Relaxed crystal structures

Ba23PbMo8O48 (P1), relaxed in r2SCANh:
{"group": "P1", "cell": {"a": 12.208, "b": 12.322, "c": 8.772, "alpha": 89.91, "beta": 89.34, "gamma": 87.08}, "sites": [["Pb", "1a", 0.4866, 0.4981, 0.0806], ["Mo", "1a", 0.5058, 0.5048, 0.4834], ["Mo", "1a", 0.9954, 0.9962, 0.499], ["Mo", "1a", 0.4987, 0.0024, 0.5116], ["Mo", "1a", 0.9964, 0.5047, 0.5079], ["Mo", "1a", 0.2316, 0.2421, 0.9984], ["Mo", "1a", 0.7498, 0.2526, 0.9905], ["Mo", "1a", 0.2437, 0.737, 1.0004], ["Mo", "1a", 0.7629, 0.7664, 0.9985], ["Ba", "1a", 0.026, 0.0289, 0.0089], ["Ba", "1a", 0.4668, 0.0193, 0.9424], ["Ba", "1a", 0.02, 0.4737, 0.0046], ["Ba", "1a", 0.2785, 0.2205, 0.5089], ["Ba", "1a", 0.7279, 0.2841, 0.4856], ["Ba", "1a", 0.2796, 0.7193, 0.4889], ["Ba", "1a", 0.7219, 0.7826, 0.513], ["Ba", "1a", 0.2339, 0.9564, 0.7329], ["Ba", "1a", 0.7578, 0.0288, 0.7447], ["Ba", "1a", 0.248, 0.4914, 0.7449], ["Ba", "1a", 0.7578, 0.5093, 0.7855], ["Ba", "1a", 0.5155, 0.2664, 0.7592], ["Ba", "1a", 0.995, 0.2452, 0.7285], ["Ba", "1a", 0.5037, 0.7304, 0.7978], ["Ba", "1a", 0.0055, 0.7527, 0.7432], ["Ba", "1a", 0.2367, 0.4706, 0.2736], ["Ba", "1a", 0.7599, 0.5383, 0.2516], ["Ba", "1a", 0.2454, 0.9812, 0.264], ["Ba", "1a", 0.7506, 0.0154, 0.2153], ["Ba", "1a", 0.0057, 0.2536, 0.2954], ["Ba", "1a", 0.5119, 0.2387, 0.2229], ["Ba", "1a", 0.007, 0.7491, 0.2609], ["Ba", "1a", 0.5021, 0.7629, 0.2247], ["O", "1a", 0.417, 0.0756, 0.3493], ["O", "1a", 0.9738, 0.9731, 0.2863], ["O", "1a", 0.4171, 0.574, 0.3166], ["O", "1a", 0.9785, 0.4734, 0.2914], ["O", "1a", 0.2287, 0.2502, 0.2182], ["O", "1a", 0.7548, 0.2355, 0.2034], ["O", "1a", 0.2695, 0.7739, 0.2057], ["O", "1a", 0.7635, 0.7588, 0.2136], ["O", "1a", 0.0708, 0.2431, 0.0128], ["O", "1a", 0.6268, 0.3471, 0.987], ["O", "1a", 0.1264, 0.8453, 0.9864], ["O", "1a", 0.6328, 0.8504, 0.0099], ["O", "1a", 0.1125, 0.0947, 0.4626], ["O", "1a", 0.5967, 0.1203, 0.5132], ["O", "1a", 0.1105, 0.6014, 0.4586], ["O", "1a", 0.6007, 0.6224, 0.4589], ["O", "1a", 0.2352, 0.0853, 0.9935], ["O", "1a", 0.63, 0.1303, 1.0013], ["O", "1a", 0.1435, 0.6358, 0.0641], ["O", "1a", 0.6083, 0.6138, 0.0406], ["O", "1a", 0.1063, 0.3841, 0.5076], ["O", "1a", 0.586, 0.425, 0.3239], ["O", "1a", 0.1065, 0.8767, 0.4968], ["O", "1a", 0.5906, 0.9256, 0.3684], ["O", "1a", 0.0181, 0.5302, 0.7194], ["O", "1a", 0.5963, 0.4375, 0.6295], ["O", "1a", 0.0183, 0.0182, 0.7146], ["O", "1a", 0.5726, 0.9271, 0.6737], ["O", "1a", 0.2138, 0.2581, 0.7848], ["O", "1a", 0.7387, 0.2403, 0.7709], ["O", "1a", 0.2203, 0.7251, 0.7789], ["O", "1a", 0.73, 0.7233, 0.8005], ["O", "1a", 0.3863, 0.2316, 0.9884], ["O", "1a", 0.8463, 0.1276, 0.972], ["O", "1a", 0.3573, 0.6295, 0.9742], ["O", "1a", 0.8569, 0.6375, 0.0064], ["O", "1a", 0.4016, 0.3899, 0.4968], ["O", "1a", 0.887, 0.4032, 0.5569], ["O", "1a", 0.3893, 0.8932, 0.5029], ["O", "1a", 0.8884, 0.8972, 0.5546], ["O", "1a", 0.2264, 0.3993, 0.0025], ["O", "1a", 0.8481, 0.3601, 0.9755], ["O", "1a", 0.3567, 0.8466, 0.9556], ["O", "1a", 0.8593, 0.8679, 0.9652], ["O", "1a", 0.4085, 0.0806, 0.6648], ["O", "1a", 0.892, 0.118, 0.4967], ["O", "1a", 0.4183, 0.5837, 0.626], ["O", "1a", 0.8905, 0.6216, 0.491]]}

Ba23PbMo8O48 (P1), relaxed in r2SCANh:
{"group": "P1", "cell": {"a": 12.125, "b": 12.254, "c": 8.87, "alpha": 89.51, "beta": 89.38, "gamma": 90.36}, "sites": [["Pb", "1a", 0.7472, 0.5155, 0.2644], ["Mo", "1a", 0.4929, 0.499, 0.5094], ["Mo", "1a", 0.0024, 0, 0.5002], ["Mo", "1a", 0.4952, 0.007, 0.4987], ["Mo", "1a", 0.0062, 0.5009, 0.5143], ["Mo", "1a", 0.2471, 0.2478, 0.0076], ["Mo", "1a", 0.7577, 0.2405, -0.0052], ["Mo", "1a", 0.2468, 0.7552, 0.0018], ["Mo", "1a", 0.7587, 0.7568, -0.0159], ["Ba", "1a", -0.0246, -0.0188, -0.0023], ["Ba", "1a", 0.4957, -0.0056, -0.0004], ["Ba", "1a", -0.0089, 0.498, 0.0747], ["Ba", "1a", 0.5401, 0.5321, 0.0102], ["Ba", "1a", 0.258, 0.2941, 0.5116], ["Ba", "1a", 0.7216, 0.2851, 0.4762], ["Ba", "1a", 0.2751, 0.7204, 0.4966], ["Ba", "1a", 0.7432, 0.7176, 0.5389], ["Ba", "1a", 0.245, 0.013, 0.7177], ["Ba", "1a", 0.7403, 0.0262, 0.7088], ["Ba", "1a", 0.2688, 0.5032, 0.8103], ["Ba", "1a", 0.76, 0.4761, 0.7706], ["Ba", "1a", 0.5009, 0.2596, 0.7864], ["Ba", "1a", 0.9902, 0.2415, 0.7383], ["Ba", "1a", 0.4871, 0.7734, 0.762], ["Ba", "1a", 1.0232, 0.755, 0.7305], ["Ba", "1a", 0.2724, 0.4928, 0.2163], ["Ba", "1a", 0.2471, 1.0172, 0.2744], ["Ba", "1a", 0.7411, 1.004, 0.2746], ["Ba", "1a", 0.0113, 0.232, 0.2698], ["Ba", "1a", 0.4908, 0.2574, 0.221], ["Ba", "1a", 0.0126, 0.7626, 0.2688], ["Ba", "1a", 0.5058, 0.7656, 0.2641], ["O", "1a", 0.4789, -0.0171, 0.2872], ["O", "1a", 1.0145, 0.0071, 0.2841], ["O", "1a", 0.4883, 0.4986, 0.2942], ["O", "1a", 0.8987, 0.5863, 0.3475], ["O", "1a", 0.2587, 0.2585, 0.2282], ["O", "1a", 0.7968, 0.2258, 0.1958], ["O", "1a", 0.2613, 0.7842, 0.2084], ["O", "1a", 0.8334, 0.8398, 0.1293], ["O", "1a", 0.1512, 0.3653, 0.006], ["O", "1a", 0.6474, 0.3472, 0.0037], ["O", "1a", 0.1092, 0.8239, -0.0116], ["O", "1a", 0.6264, 0.8359, 0.0159], ["O", "1a", 0.1122, 0.1291, 0.4945], ["O", "1a", 0.6095, 0.1093, 0.4574], ["O", "1a", 0.0901, 0.6305, 0.483], ["O", "1a", 0.6617, 0.5073, 0.4965], ["O", "1a", 0.1403, 0.1402, 0.0247], ["O", "1a", 0.6447, 0.134, 0.0272], ["O", "1a", 0.1617, 0.6207, 0.0359], ["O", "1a", 0.6803, 0.6672, 0.183], ["O", "1a", 0.0734, 0.4358, 0.3413], ["O", "1a", 0.4968, 0.3428, 0.5016], ["O", "1a", 0.1261, 0.9001, 0.497], ["O", "1a", 0.6169, 0.8919, 0.4929], ["O", "1a", 0.0968, 0.4355, 0.6497], ["O", "1a", 0.5007, 0.4846, 0.7222], ["O", "1a", 0.0193, 1.0072, 0.7109], ["O", "1a", 0.5196, 1.0197, 0.7107], ["O", "1a", 0.2601, 0.2421, 0.7956], ["O", "1a", 0.7205, 0.2503, 0.7602], ["O", "1a", 0.2429, 0.7187, 0.7824], ["O", "1a", 0.6717, 0.6719, 0.8388], ["O", "1a", 0.3699, 0.1526, 1.0224], ["O", "1a", 0.8516, 0.1309, 0.9197], ["O", "1a", 0.3783, 0.6641, 1.0102], ["O", "1a", 0.8552, 0.6422, 0.9889], ["O", "1a", 0.3369, 0.5033, 0.5147], ["O", "1a", 0.9044, 0.3834, 0.5277], ["O", "1a", 0.3912, 0.893, 0.5415], ["O", "1a", 0.902, 0.884, 0.4988], ["O", "1a", 0.3721, 0.37, 1.0067], ["O", "1a", 0.8717, 0.3455, 0.954], ["O", "1a", 0.3243, 0.8797, 0.9387], ["O", "1a", 0.8221, 0.8371, 0.8305], ["O", "1a", 0.3813, 0.109, 0.4986], ["O", "1a", 0.887, 0.1059, 0.4987], ["O", "1a", 0.4985, 0.6552, 0.5177], ["O", "1a", 0.9187, 0.5822, 0.6504]]}
